Relaxed structures: amorphous SiO2/HfO2 with an oxide layer of 75% Ba and 25% Sm

Each slab has the added oxide between SiO2 below and HfO2 above. Learned potentials melted, quenched and relaxed it. DFT then relaxed only its middle, for up to 12 steps.

A slab (Ba6Hf24O105Si24Sm2), relaxed in r2SCAN:
161
Lattice="10.5 0 0 0 10.5 0 0 0 31" pbc="T T F"
O 4.485 0.013 5.457
O 4.401 7.62 5.519
O 4.502 2.638 6.003
O 2.312 8.982 6.097
Si 3.951 9.093 6.056
O 3.802 5.15 6.199
Si 5.057 1.201 6.454
O 6.688 1.162 6.619
O 2.048 3.235 6.831
Si 3.596 3.694 6.847
Si 4.222 6.594 6.8
O 0.42 6.954 7.234
Si 1.615 8.083 7.306
O 8.996 0.065 7.506
O 10.227 4.294 7.456
O 5.656 6.439 7.543
O 4.698 9.013 7.519
O 8.428 6.353 7.732
O 2.917 7.122 7.715
Si 7.608 0.792 7.935
Si 0.862 3.185 7.931
O 4.47 0.941 7.971
Si 9.959 5.845 7.973
O 0.477 1.61 8.114
O 0.916 9.347 8.107
Si 10.395 0.1 8.368
O 4.059 3.789 8.395
Si 6.963 6.134 8.435
O 6.933 4.547 8.725
Si 5.059 10.08 8.667
O 8.03 2.126 8.806
O 6.671 10.283 8.834
O 1.39 3.783 9.358
O 10.354 5.892 9.556
Si 7.359 3.292 9.722
O 6.799 7.018 9.796
O 10.028 0.077 9.944
Si 4.489 3.439 9.88
O 4.142 9.685 9.909
O 5.874 2.629 10.094
Si 0.996 5.033 10.36
O 4.705 4.882 10.556
O 2.312 5.966 10.605
O 3.418 2.491 10.654
O 8.545 8.551 10.731
O 8.151 3.388 11.098
O 4.419 7.441 11.193
Si 7.142 7.836 11.16
Si 9.522 9.718 11.215
Si 3.78 5.985 11.276
Si 4.392 9.124 11.411
O 1.827 0.593 11.592
O 6.081 9.089 11.621
Si 3.223 1.416 11.818
O 0.456 4.645 11.807
O 0.364 8.9 11.814
O 4.439 0.384 12.073
O 8.924 0.192 12.318
O 3.017 8.938 12.429
Ba 10.326 2.37 12.541
O 7.393 7.044 12.523
Si 1.605 9.714 12.474
Ba 6.756 1.572 12.633
O 3.807 5.426 12.8
O 2.866 2.29 13.163
Ba 9.822 6.518 13.175
O 1.096 10.257 13.923
Ba 5.891 8.309 14.282
Si 4.196 5.49 14.351
O 5.113 2.087 14.64
Si 3.61 2.562 14.568
O 5.804 5.317 14.653
O 3.388 4.171 14.945
O 3.729 6.887 14.921
O 8.674 2.274 15.016
O 0.722 7.859 15.005
Si 0.636 9.441 15.293
O 8.399 5.201 15.422
O 6.619 10.479 15.365
O 2.903 1.956 15.896
Si 6.853 5.442 15.919
O 9.689 9.953 15.865
O 0.723 3.942 16.036
Hf 8.195 0.75 16.191
Hf 9.365 3.657 16.364
O 1.735 9.748 16.443
O 6.737 6.97 16.51
Sm 2.582 7.689 16.626
Sm 4.843 0.808 16.698
O 4.634 9.003 16.767
Hf 2.554 3.726 17.012
O 6.592 4.34 17.07
O 3.901 5.236 17.287
O 9.325 1.873 17.601
O 6.834 1.409 17.717
Hf 5.865 8.124 18.012
O 0.732 7.454 18.25
O 4.145 2.774 18.292
O 1.593 2.309 18.432
O 9.225 4.238 18.366
O 1.682 4.91 18.431
Hf 5.238 4.517 18.644
O 7.52 9.127 18.565
Ba 0.338 10.29 18.577
O 3.302 0.034 18.844
O 3.442 7.564 18.931
O 6.094 6.389 19.093
Hf 7.904 2.421 19.168
Ba 8.83 6.726 19.197
Hf 0.391 3.659 19.38
Hf 1.79 6.598 19.58
Hf 3.084 1.773 19.791
O 6.78 3.847 19.773
O 5.381 8.778 19.94
Hf 3.367 9.175 20.315
O 9.755 2.333 20.469
O 0.331 5.381 20.546
O 7.011 1.278 20.579
O 4.176 5.128 20.561
Hf 7.328 9.773 20.565
O 1.508 8.268 20.796
O 9.285 9.705 20.8
O 1.865 3.198 20.862
Hf 5.425 6.758 20.99
O 1.796 0.557 21.122
O 4.462 2.467 21.134
O 7.114 7.962 21.443
O 4.301 10.456 21.522
O 9.561 7.209 21.771
O 3.887 7.624 21.907
Hf 0.545 2.035 22.149
Hf 3.372 3.865 22.229
Hf 5.96 1.887 22.426
Hf 0.067 8.984 22.392
O 6.418 5.873 22.517
Hf 0.192 5.657 22.594
O 6.775 10.497 22.679
O 2.23 5.368 22.824
Hf 3.134 0.277 23.059
O 10.323 3.701 23.105
Hf 7.996 7.32 23.14
O 10.282 0.533 23.202
O 2.381 2.205 23.231
O 5.015 3.829 23.333
O 7.803 2.408 23.397
O 1.848 9.332 23.363
O 0.762 7.242 23.611
Hf 2.853 7.4 23.614
O 9.059 5.742 23.847
O 8.938 8.999 23.758
O 4.85 1.019 23.883
Hf 8.572 0.657 24.317
O 3.97 9.133 24.315
Hf 5.889 9.584 24.296
Hf 5.657 5.542 24.356
Hf 8.696 3.784 24.532
O 6.455 7.612 24.467
O 3.903 6.273 24.858
O 7.042 4.543 25.33
O 9.294 2.129 25.436
O 7.129 10.465 25.487

A slab (Ba6Hf24O105Si24Sm2), relaxed in r2SCAN:
161
Lattice="10.5 0 0 0 10.5 0 0 0 30" pbc="T T F"
O 0.985 2.749 5.431
O 1.237 5.369 5.557
O 4.037 5.784 5.628
O 2.121 0.061 5.804
O 10.129 0.573 5.805
O 2.299 7.861 5.782
O 9.185 4.072 6.013
Si 1.067 1.28 6.14
Si 0.334 4.105 6.128
O 6.572 4.59 6.116
Si 2.515 6.272 6.105
O 8.583 8.67 6.11
O 7.373 2.01 6.192
O 6.233 7.219 6.176
Si 5.492 5.781 6.442
Si 7.741 3.559 6.644
O 6.373 9.893 6.649
Si 1.964 9.177 6.679
Si 9.562 9.841 6.718
Si 7.108 8.425 6.809
Si 7.122 0.737 7.207
O 0.416 9.106 7.229
O 8.574 0.166 7.735
O 1.441 1.63 7.709
O 0.587 4.054 7.728
O 2.531 6.176 7.723
O 5.068 5.57 8.002
O 2.905 9.26 8.005
O 7.752 3.458 8.3
O 3.155 3.699 8.273
Si 1.657 3.068 8.445
O 7.347 8.009 8.368
O 6.284 1.317 8.464
Si 3.575 5.255 8.557
Si 7.069 2.501 9.43
Si 2.489 8.963 9.568
O 1.556 7.648 9.674
O 9.498 7.761 9.725
Si 7.897 7.739 9.852
O 1.354 3.141 10.029
O 3.466 5.561 10.106
O 5.766 3.22 10.171
O 1.993 10.319 10.218
O 3.937 8.507 10.31
O 0.114 5.477 10.419
O 8.023 1.86 10.49
O 7.394 6.347 10.508
Si 0.271 7.096 10.485
Ba 4.575 0.67 10.626
O 7.461 8.908 10.901
Ba 10.083 0.428 11.231
Si 0.649 4.116 11.223
Si 3.292 5.31 11.678
Si 5.567 3.444 11.807
O 0.366 7.88 11.909
Si 4.047 8.217 11.931
O 10.419 3.017 12.094
O 4.053 3.957 12.105
O 1.801 4.928 12.123
Si 7.561 5.874 12.073
O 6.491 4.667 12.297
O 3.979 6.641 12.336
O 5.384 9 12.422
O 5.675 2.056 12.549
Si 7.041 8.813 12.521
O 8.93 5.348 12.599
O 2.827 9.048 12.556
O 7.125 7.204 13.002
Si 1.341 8.556 13.109
O 7.879 9.823 13.367
Ba 8.223 2.745 13.576
O 0.569 9.844 13.631
O 1.68 7.298 14.012
Ba 9.851 6.389 14.737
Ba 2.916 2.417 14.881
O 9.474 3.983 15.309
O 6.28 4.214 15.318
O 1.447 4.554 15.783
Sm 6.426 6.444 15.828
Sm 2.562 6.533 15.928
Ba 9.628 9.923 15.913
O 0.826 2.092 16.292
Si 0.18 3.617 16.269
O 7.628 2.088 16.355
O 4.851 2.222 16.409
Si 6.281 3.01 16.384
O 4.579 7.321 16.43
O 8.155 7.605 16.408
O 0.915 7.735 16.566
O 10.182 3.673 17.863
O 6.303 3.52 17.98
O 6.415 6.149 18.129
O 2.83 3.418 18.219
O 2.747 6.17 18.245
O 2.821 0.922 18.258
O 9.776 1.046 18.279
O 2.842 8.672 18.314
O 6.301 8.684 18.298
O 9.773 8.85 18.269
O 9.809 6.292 18.364
O 6.314 1.013 18.457
Hf 8.035 2.123 18.484
Hf 1.165 2.193 18.548
Hf 8.108 7.577 18.527
Hf 4.497 2.186 18.574
Hf 1.004 7.601 18.582
Hf 4.561 7.581 18.552
O 8.153 3.724 19.718
Hf 6.365 4.9 19.731
Hf 2.82 4.834 19.759
Hf 9.886 4.904 19.77
Hf 6.311 10.048 19.843
Hf 2.82 10.068 19.813
Hf 9.797 10.153 19.84
O 4.656 3.72 19.934
O 1.051 3.686 19.988
O 1.034 9.011 20.071
O 4.567 8.972 20.098
O 8.076 8.984 20.074
O 1.069 1.012 20.223
O 1.093 6.221 20.247
O 4.619 6.235 20.158
O 8.017 6.233 20.231
O 4.495 0.993 20.258
O 8.103 1.019 20.252
O 2.813 5.098 21.916
O 6.322 5.103 21.913
O 9.82 5.103 21.919
O 2.815 10.346 21.915
O 6.324 10.35 21.913
O 9.825 10.349 21.908
O 2.818 2.371 22.115
O 6.32 2.374 22.105
O 9.819 2.377 22.106
O 2.828 7.623 22.111
O 6.327 7.626 22.103
O 9.83 7.624 22.111
Hf 1.067 1.256 22.398
Hf 4.57 1.259 22.4
Hf 8.072 1.259 22.394
Hf 1.077 6.507 22.405
Hf 4.577 6.51 22.398
Hf 8.076 6.51 22.399
Hf 2.818 3.842 23.5
Hf 6.322 3.844 23.494
Hf 9.819 3.843 23.5
Hf 2.828 9.092 23.5
Hf 6.329 9.092 23.495
Hf 9.83 9.095 23.496
O 1.065 2.69 23.927
O 4.573 2.694 23.925
O 8.068 2.693 23.922
O 1.071 5.131 23.877
O 4.569 5.134 23.866
O 8.068 5.135 23.872
O 1.081 7.939 23.932
O 4.583 7.942 23.927
O 8.076 7.943 23.924
O 1.071 10.381 23.869
O 4.573 10.383 23.868
O 8.081 10.383 23.863

A slab (Ba6Hf24O105Si24Sm2), relaxed in r2SCAN:
161
Lattice="10.5 0 0 0 10.5 0 0 0 30" pbc="T T F"
O 5.09 1.649 5.413
O 2.459 2.173 5.429
O 3.092 10.142 5.396
O 7.808 2.2 5.678
O 2.63 7.328 5.703
Si 3.602 1.123 5.899
O 6.095 4.151 5.94
O 10.441 2.784 5.993
Si 6.279 2.517 6.13
O 2.141 4.635 6.087
O 0.182 6.115 6.149
O 9.418 0.23 6.157
Si 3.26 8.761 6.246
Si 1.507 3.139 6.326
Si 9.194 1.832 6.455
Si 1.749 6.162 6.479
O 4.846 8.746 6.47
O 8.343 5.433 6.586
O 9.32 8.074 6.713
Si 6.777 5.261 6.93
O 6.265 6.781 6.886
O 7.219 9.412 7.008
Si 9.443 6.507 7.085
Si 8.832 9.543 7.109
Si 6.088 8.315 7.376
O 3.617 1.126 7.53
O 6.202 2.205 7.729
O 2.619 8.9 7.724
O 1.699 2.822 7.921
O 8.988 1.961 8.08
O 1.749 6.509 8.086
O 6.53 4.688 8.43
Si 3.077 2.262 8.557
O 9.324 9.931 8.608
O 4.138 3.494 8.657
O 9.465 6.393 8.716
Si 5.746 3.326 8.807
Si 2.61 7.685 8.799
O 5.972 8.357 9.009
O 3.969 6.852 9.112
Si 8.976 0.908 9.319
O 7.472 0.794 9.931
O 3.124 1.571 10.019
Si 5.206 7.291 10.049
O 1.968 8.344 10.083
Si 9.477 5.879 10.237
O 6.145 3.32 10.402
O 9.924 1.509 10.492
O 8.384 4.717 10.501
O 6.2 6.133 10.504
O 0.429 5.313 10.617
O 5.171 10.398 10.794
Si 6.85 4.74 11.004
Si 6.798 10.434 11.131
O 7.705 9.09 11.247
Si 3.872 0.805 11.256
O 9.134 7.038 11.289
O 4.384 7.619 11.445
Si 1.607 9.086 11.447
O 0.011 9.266 11.429
O 2.604 10.344 11.772
O 2.605 5.445 11.926
Si 9.098 8.524 11.896
Si 9.986 2.091 12.049
Si 1.031 4.893 12.069
O 0.733 3.26 12.178
O 4.376 1.792 12.443
Si 3.282 6.862 12.398
O 6.938 0.589 12.589
O 8.567 2.703 12.574
O 6.603 4.522 12.573
O 2.028 7.974 12.602
Hf 6.399 2.501 12.92
O 10.439 0.942 13.058
O 0.388 5.589 13.374
O 9.138 8.524 13.499
O 3.883 6.676 13.849
Ba 2.048 1.442 14.262
Sm 0.497 7.643 14.54
Ba 8.938 4.308 14.744
Ba 8.668 0.319 14.842
O 6.609 2.49 14.792
O 10.252 2.203 15.747
O 0.803 9.684 15.728
Hf 3.984 6.826 15.783
O 9.704 6.786 16.08
O 5.059 8.424 16.095
O 2.397 2.92 16.345
O 5.162 5.45 16.267
O 1.999 6.827 16.298
Ba 4.993 3.037 16.906
O 3.392 10.383 17.049
Hf 0.732 2.873 17.259
O 9.883 4.442 17.303
Ba 7.287 6.707 17.355
Hf 1.596 9.845 17.474
Hf 0.386 6.252 17.578
Hf 5.102 9.502 17.805
O 7.234 9.557 17.793
O 0.888 1.032 18.402
O 1.531 4.699 18.487
O 1.099 8.188 18.517
O 5.699 0.92 18.607
O 5.375 7.663 18.614
O 6.488 4.5 18.701
O 9.532 6.736 19.086
Hf 7.522 0.124 19.429
O 8.843 1.707 19.598
O 3.899 9.458 19.642
O 3.741 3.321 19.881
O 9.27 9.669 20.012
Ba 8.797 4.311 20.078
Hf 0.033 0.943 20.326
Hf 5.398 4.51 20.281
Hf 2.179 4.592 20.286
O 3.728 5.968 20.292
Hf 0.039 8.052 20.266
Sm 4.394 1.112 20.384
Hf 4.721 7.731 20.425
O 1.053 2.78 20.787
O 6.34 9.831 20.829
O 6.264 2.793 20.93
O 1.08 6.29 20.879
O 6.283 6.316 20.907
O 1.156 9.804 20.86
O 5.048 1.032 22.509
O 10.299 1.038 22.497
O 5.044 4.527 22.511
O 10.294 4.533 22.497
O 5.045 8.023 22.51
O 10.296 8.035 22.499
O 2.328 1.032 22.693
O 7.576 1.03 22.703
O 2.324 4.536 22.695
O 7.571 4.527 22.711
O 2.325 8.035 22.695
O 7.574 8.029 22.706
Hf 1.21 2.783 22.976
Hf 6.459 2.777 22.997
Hf 1.209 6.284 22.979
Hf 6.459 6.278 22.997
Hf 1.211 9.784 22.979
Hf 6.463 9.78 22.993
Hf 3.794 1.03 24.09
Hf 9.052 1.031 24.088
Hf 3.792 4.532 24.091
Hf 9.051 4.529 24.089
Hf 3.793 8.031 24.091
Hf 9.049 8.03 24.089
O 2.647 2.783 24.506
O 5.089 2.778 24.47
O 7.904 2.777 24.523
O 10.347 2.784 24.455
O 2.647 6.285 24.51
O 5.09 6.276 24.47
O 7.905 6.282 24.519
O 10.345 6.282 24.456
O 2.646 9.782 24.513
O 5.089 9.78 24.46
O 7.903 9.782 24.519
O 10.345 9.786 24.454

A slab (Ba6Hf24O105Si24Sm2), relaxed in r2SCAN:
161
Lattice="10.5 0 0 0 10.5 0 0 0 29" pbc="T T F"
O 4.387 8.602 5
O 2.157 7.042 5.14
O 7.006 9.18 5.165
O 1.742 9.541 5.218
O 4.971 0.527 5.41
O 9.665 8.575 5.428
Si 2.89 8.423 5.576
Si 5.517 9.542 5.717
O 10.315 5.756 5.82
O 10.125 0.453 5.948
O 5.868 2.868 5.855
O 2.182 4.626 5.88
O 7.888 6.806 5.924
O 8.047 4.34 6.024
Si 8.16 8.385 5.999
Si 0.329 9.527 6.038
Si 1.388 6 6.117
O 3.144 2.26 6.163
Si 4.702 1.822 6.322
O 0.4 2.81 6.338
Si 8.85 5.644 6.489
Si 1.938 3.24 6.643
Si 7.188 3.207 6.746
Si 9.874 1.693 6.92
O 8.286 2.009 6.902
O 3.113 8.473 7.193
O 5.635 9.435 7.33
O 1.496 6.551 7.649
O 8.072 8.752 7.593
O 0.643 9.047 7.575
O 4.987 1.571 7.914
O 8.966 5.626 8.112
Si 1.843 8.073 8.117
O 1.97 3.516 8.227
O 6.578 3.609 8.216
O 10.328 1.296 8.404
Si 6.776 9.222 8.457
Si 5.476 2.655 9.056
O 7.326 0.061 9.181
O 6.34 8.081 9.463
Si 9.414 5.799 9.635
Si 1.542 4.051 9.665
O 0.165 4.843 9.709
O 2.142 7.918 9.681
O 4.338 3.464 9.777
Si 10.473 1.468 10.002
Ba 5.761 5.81 10.099
O 6.324 2.072 10.335
O 2.536 5.215 10.287
O 9.767 7.273 10.27
O 1.101 2.633 10.399
Si 7.462 0.93 10.508
O 8.943 1.624 10.556
O 0.646 0.157 10.671
O 8.32 5.175 10.693
Si 2.436 6.767 10.804
O 3.881 7.138 11.405
Si 10.286 7.46 11.823
O 7.066 0.171 11.876
O 1.287 6.869 11.92
Ba 3.463 2.09 12.14
Si 8.701 4.92 12.303
Si 0.67 10.386 12.288
O 9.751 3.715 12.42
O 10.285 8.961 12.438
O 9.402 6.416 12.739
O 5.697 8.493 12.801
O 2.119 10.368 12.924
O 10.289 1.095 13.004
Si 4.419 7.427 12.959
O 7.439 4.736 13.211
Si 6.357 9.971 13.195
O 1.603 3.121 13.303
Si 0.09 2.708 13.47
O 4.989 6.038 13.51
O 5.121 0.422 13.723
O 3.223 7.968 13.851
O 7.496 9.791 14.298
Ba 7.173 2.476 14.518
Ba 7.335 7.102 14.652
O 9.845 2.849 14.902
Sm 3.463 9.85 15.006
Ba 0.434 5.609 15.405
Ba 9.909 10.379 15.499
Sm 4.023 5.699 15.642
O 2.031 0.913 15.723
O 5.574 3.775 15.805
O 2.373 4.121 15.954
O 5.263 7.829 16.06
O 2.283 7.393 16.347
O 9.285 7.709 16.253
Hf 1.957 2.455 16.961
O 10.487 1.499 17.47
O 7.415 1.894 17.483
O 3.852 9.837 17.543
O 3.922 2.134 17.585
Hf 5.627 3.307 17.73
O 0.262 4.137 17.687
O 7.596 4.41 17.736
O 4.369 4.957 17.722
O 7.428 9.687 17.692
Hf 5.616 8.566 17.86
O 0.398 9.27 17.895
Hf 2.308 8.346 18.046
Hf 9.098 2.899 18.077
Hf 8.95 8.265 18.1
O 7.048 7.231 18.432
O 4.164 7.529 18.821
O 1.997 1.587 19.033
O 1.829 6.677 19.028
O 9.434 6.616 19.113
Hf 3.858 0.703 19.188
Hf 0.366 0.357 19.255
Hf 7.296 0.549 19.258
Hf 0.466 5.26 19.343
Hf 7.559 5.548 19.334
O 5.645 1.765 19.364
Hf 3.735 5.668 19.392
O 9.093 1.584 19.574
O 5.644 9.727 19.705
O 9.158 4.198 19.814
O 2.23 4.322 19.835
O 5.705 4.615 19.763
O 9.109 9.564 19.778
O 2.206 9.672 19.776
O 0.426 0.301 21.441
O 3.925 0.296 21.442
O 7.419 0.299 21.444
O 7.42 5.547 21.446
O 0.417 5.55 21.445
O 3.918 5.551 21.447
O 0.418 3.025 21.639
O 3.921 3.023 21.632
O 7.416 3.022 21.637
O 0.415 8.274 21.64
O 3.919 8.271 21.643
O 7.423 8.269 21.634
Hf 2.169 4.14 21.925
Hf 5.668 4.142 21.927
Hf 9.167 4.14 21.927
Hf 2.168 9.387 21.925
Hf 5.672 9.388 21.926
Hf 9.168 9.39 21.925
Hf 0.42 1.552 23.026
Hf 3.921 1.552 23.024
Hf 7.418 1.554 23.028
Hf 0.414 6.802 23.031
Hf 3.916 6.801 23.032
Hf 7.419 6.803 23.029
O 2.173 0.256 23.396
O 5.672 0.259 23.398
O 9.173 0.263 23.393
O 2.173 2.698 23.449
O 2.166 5.506 23.401
O 5.665 5.51 23.402
O 9.166 5.51 23.401
O 5.666 2.703 23.455
O 9.167 2.703 23.454
O 2.162 7.948 23.455
O 5.671 7.951 23.453
O 9.165 7.954 23.46

A slab (Ba6Hf24O105Si24Sm2), relaxed in r2SCAN:
161
Lattice="10.5 0 0 0 10.5 0 0 0 30" pbc="T T F"
O 1.002 2.716 5.488
O 2.278 7.878 5.51
O 2.104 0.169 5.551
O 9.487 4.816 5.605
O 1.642 5.239 5.617
O 3.65 2.209 5.753
O 10.461 9.365 5.812
Si 0.465 4.179 6.03
Si 2.14 1.703 6.103
Si 1.547 9.244 6.091
O 4.192 6.049 6.195
Si 2.596 6.413 6.215
O 9.032 7.354 6.196
O 7.857 9.764 6.159
O 6.905 5.936 6.253
O 5.622 3.816 6.352
O 6.033 1.217 6.525
Si 8.516 5.862 6.466
Si 9.152 8.893 6.624
Si 4.952 2.414 6.7
Si 5.515 5.344 6.868
Si 6.982 0.121 7.227
O 0.287 3.91 7.62
O 2.01 1.713 7.739
O 1.738 9.137 7.695
O 2.138 6.531 7.77
O 8.753 5.523 8.03
O 6.092 9.52 8.057
O 8.085 0.843 8.21
O 4.447 2.524 8.251
O 9.304 9.105 8.259
O 5.449 5.414 8.504
O 3.814 0.083 8.618
Si 2.284 7.912 8.592
Si 9.769 4.477 8.72
Si 3.244 1.565 8.781
O 3.886 8.082 8.841
Si 4.805 9.402 9.028
Si 9.087 10.489 9.184
O 8.776 3.425 9.427
O 0.044 0.572 9.541
O 1.353 7.624 9.81
O 0.158 5.165 9.899
Si 5.069 4.957 10.066
O 2.446 1.399 10.217
O 3.799 4.089 10.312
O 6.484 4.25 10.578
O 5.251 9.445 10.572
O 8.359 10.366 10.679
Si 1.077 0.638 10.811
Si 7.992 3.808 10.8
O 4.997 6.308 11.111
Si 1.371 7.916 11.356
O 1.229 9.54 11.399
O 8.734 5.101 11.546
Si 10.396 5.379 11.497
Ba 7.695 7.621 11.477
O 6.232 1.09 11.688
O 8.289 2.515 11.703
O 0.056 7.038 11.841
Si 7.853 0.95 11.928
Si 5.226 10.336 11.967
O 0.678 1.401 12.12
O 2.727 7.473 12.101
Ba 2.93 2.95 12.448
O 0.668 4.486 12.511
Si 4.044 6.504 12.469
O 3.858 0.244 12.615
O 6.199 9.398 12.885
O 3.645 5.219 13.29
O 8.373 0.576 13.373
O 4.896 7.369 13.572
Ba 9.923 2.784 14.039
O 7.563 7.545 14.05
Ba 1.782 9.995 13.986
Si 6.144 8.286 14.088
O 1.758 1.871 14.85
O 7.507 3.343 15.22
O 5.935 8.948 15.521
Ba 6.945 0.899 15.684
O 2.626 8.052 15.708
Ba 4 5.787 15.819
O 6.455 5.943 16.389
Hf 7.797 4.511 16.686
Sm 7.546 7.83 16.709
Sm 2.421 1.671 16.841
Si 2.569 9.049 16.93
O 3.755 10.263 16.924
O 4.208 3.103 16.952
O 9.19 6.087 17.01
O 1.198 9.936 16.996
O 9.525 3.285 17.121
O 8.745 9.853 17.122
O 6.681 4.059 18.388
O 2.999 8.421 18.382
O 5.996 8.523 18.509
Hf 10.007 10.088 18.541
O 6.081 1.001 18.587
O 0.896 1.356 18.615
O 1.002 4.751 18.649
Hf 4.991 2.849 18.706
Hf 10.011 6.242 18.837
O 0.246 8.128 18.817
Hf 10.185 3.032 18.907
Hf 4.539 9.92 18.904
O 3.588 1.344 19.115
O 8.958 1.495 19.362
O 8.111 6.735 19.369
O 3.788 3.896 19.833
O 9.098 4.478 19.845
O 8.379 9.619 19.934
Hf 7.287 0.934 20.221
Hf 7.177 4.806 20.228
Hf 1.929 8.14 20.199
Hf 6.981 8.162 20.208
Hf 2.01 1.043 20.344
Hf 2.197 4.881 20.33
O 3.12 6.591 20.299
O 3.205 9.783 20.463
O 0.679 10.025 20.649
O 1.01 2.912 20.732
O 6.322 2.881 20.662
O 0.593 6.431 20.749
O 5.875 9.934 20.733
O 6.038 6.381 20.79
O 1.93 1.18 22.394
O 7.177 1.175 22.382
O 1.933 4.677 22.4
O 7.18 4.682 22.384
O 1.93 8.172 22.393
O 7.178 8.174 22.388
O 4.65 1.168 22.582
O 9.905 1.178 22.583
O 4.655 4.671 22.591
O 9.906 4.675 22.588
O 4.654 8.169 22.588
O 9.905 8.176 22.582
Hf 0.523 2.926 22.882
Hf 5.766 2.92 22.866
Hf 0.524 6.425 22.879
Hf 5.772 6.421 22.876
Hf 0.521 9.925 22.873
Hf 5.768 9.921 22.871
Hf 3.186 1.167 23.979
Hf 8.433 1.175 23.967
Hf 3.189 4.668 23.984
Hf 8.433 4.675 23.971
Hf 3.186 8.167 23.979
Hf 8.436 8.175 23.97
O 7.141 2.927 24.333
O 7.143 6.426 24.35
O 1.894 9.924 24.345
O 7.142 9.931 24.34
O 1.894 2.92 24.357
O 4.337 2.915 24.401
O 9.581 2.924 24.403
O 1.894 6.427 24.356
O 4.337 6.417 24.406
O 9.583 6.427 24.397
O 4.337 9.917 24.404
O 9.583 9.925 24.396

A slab (Ba6Hf24O105Si24Sm2), relaxed in r2SCAN:
161
Lattice="10.5 0 0 0 10.5 0 0 0 30" pbc="T T F"
O 3.56 4.599 5.411
O 1.228 3.155 5.614
O 5.62 2.829 5.738
O 6.222 5.467 5.666
O 1.014 5.761 5.764
O 0.452 0.403 6.009
O 6.392 0.08 6.122
Si 5.069 4.354 6.058
Si 2.032 4.522 6.063
O 8.871 6.285 6.079
O 6.923 8.059 6.187
O 0.21 8.219 6.269
Si 7.275 6.494 6.42
Si 0.953 1.858 6.575
Si 10.4 6.647 6.566
Si 6.131 1.59 6.69
Si 10.399 9.663 6.942
Si 7.186 9.444 7.001
O 8.786 9.761 7.112
O 2.431 1.623 7.185
O 7.603 1.926 7.249
O 10.278 2.245 7.629
O 4.848 4.446 7.665
O 2.263 4.556 7.675
O 5.017 1.381 7.843
O 8.531 4.134 8.005
O 7.056 6.276 8.012
Si 8.781 2.547 8.137
O 0.083 6.417 8.176
Si 3.51 1.493 8.377
O 0.661 9.747 8.387
O 6.623 9.384 8.537
Si 3.548 4.322 8.634
Si 7.683 5.137 8.943
O 3.064 0.186 9.186
O 3.448 2.837 9.281
O 8.728 1.996 9.636
O 6.634 4.103 9.677
Si 1.757 9.809 9.663
O 3.633 5.392 9.777
Si 10.253 6.353 9.767
O 8.686 5.771 10.032
Si 6.228 10.229 9.965
O 5.652 1.404 10.187
O 2.587 8.534 10.305
O 10.355 7.782 10.407
O 0.674 5.18 10.477
Si 6.037 2.967 10.682
O 5.147 9.315 10.713
O 7.626 10.439 10.807
O 1.099 0.191 10.906
Si 8.309 1.392 11.07
Si 4.012 5.311 11.344
Si 3.892 8.421 11.374
O 4.996 3.934 11.533
O 4.472 6.856 11.544
O 1.259 2.838 11.589
O 7.256 2.507 11.69
Si 1.158 4.476 11.876
Si 0.715 1.367 11.975
O 9.586 1.424 12.027
O 2.695 4.971 12.206
Ba 10.377 8.061 12.764
O 3.48 8.965 12.793
Ba 8.15 4.773 12.939
O 0.244 4.875 13.107
Ba 4.296 1.022 13.309
O 1.285 1.017 13.48
O 8.273 7.208 13.992
O 5.938 5.909 14.142
O 9.551 10.367 14.225
O 6.596 0.494 14.288
Si 0.597 0.061 14.713
O 4.072 2.856 14.847
O 1.236 9.095 14.849
O 7.635 3.377 14.882
Si 6.92 6.955 14.871
O 6.156 8.395 15.158
Sm 8.471 1.503 15.51
Si 6.105 10.026 15.508
Ba 3.466 7.975 15.567
Sm 5.584 4.179 15.659
Ba 1.977 3.471 15.758
O 4.586 10.33 15.97
O 0.513 0.912 16.12
Ba 9.372 8.285 16.138
O 7.402 6.313 16.306
O 3.767 5.478 16.353
O 7.366 10.297 16.544
O 9.068 1.776 17.956
O 5.779 4.451 17.972
O 2.238 9.758 17.982
O 5.732 1.722 18.127
O 2.291 1.799 18.073
O 9.276 4.553 18.099
O 2.099 6.984 18.137
O 1.993 4.46 18.159
O 5.58 6.957 18.215
O 9.272 9.776 18.176
Hf 0.527 0.49 18.294
O 9.304 7.033 18.274
O 5.688 9.717 18.321
Hf 3.984 0.387 18.398
Hf 3.897 5.677 18.351
Hf 7.442 5.75 18.384
Hf 7.42 0.346 18.574
Hf 0.422 5.651 18.724
Hf 5.712 3.078 19.619
Hf 9.16 3.074 19.599
Hf 2.211 8.368 19.649
Hf 2.201 3.05 19.674
Hf 5.648 8.284 19.72
O 3.955 4.176 19.754
O 7.447 4.215 19.812
Hf 9.264 8.415 19.762
O 0.524 9.524 19.845
O 3.885 9.493 19.919
O 0.41 1.696 19.968
O 7.494 9.432 20.003
O 3.94 1.663 20.088
O 7.471 1.707 20.134
O 0.397 4.201 20.094
O 3.879 6.947 20.124
O 7.431 6.92 20.083
O 0.466 6.992 20.217
O 2.183 2.829 21.806
O 5.685 2.832 21.803
O 9.177 2.835 21.808
O 2.199 8.078 21.799
O 5.692 8.081 21.799
O 9.184 8.083 21.806
O 2.188 0.303 21.995
O 5.691 0.306 21.994
O 9.19 0.305 21.998
O 2.191 5.551 21.999
O 5.691 5.553 22.002
O 9.191 5.556 22.009
Hf 0.438 1.419 22.289
Hf 3.939 1.42 22.284
Hf 7.439 1.424 22.287
Hf 0.443 6.666 22.289
Hf 3.943 6.669 22.286
Hf 7.439 6.672 22.291
Hf 2.189 4.082 23.392
Hf 5.688 4.083 23.392
Hf 9.187 4.083 23.396
Hf 2.193 9.331 23.384
Hf 5.692 9.334 23.384
Hf 9.19 9.335 23.389
O 0.433 2.787 23.762
O 3.938 2.789 23.759
O 7.432 2.79 23.764
O 0.443 5.229 23.821
O 3.937 5.232 23.817
O 7.438 5.233 23.821
O 0.448 8.037 23.756
O 3.946 8.039 23.757
O 7.436 8.041 23.764
O 0.441 10.478 23.815
O 3.94 10.482 23.809
O 7.442 10.484 23.812
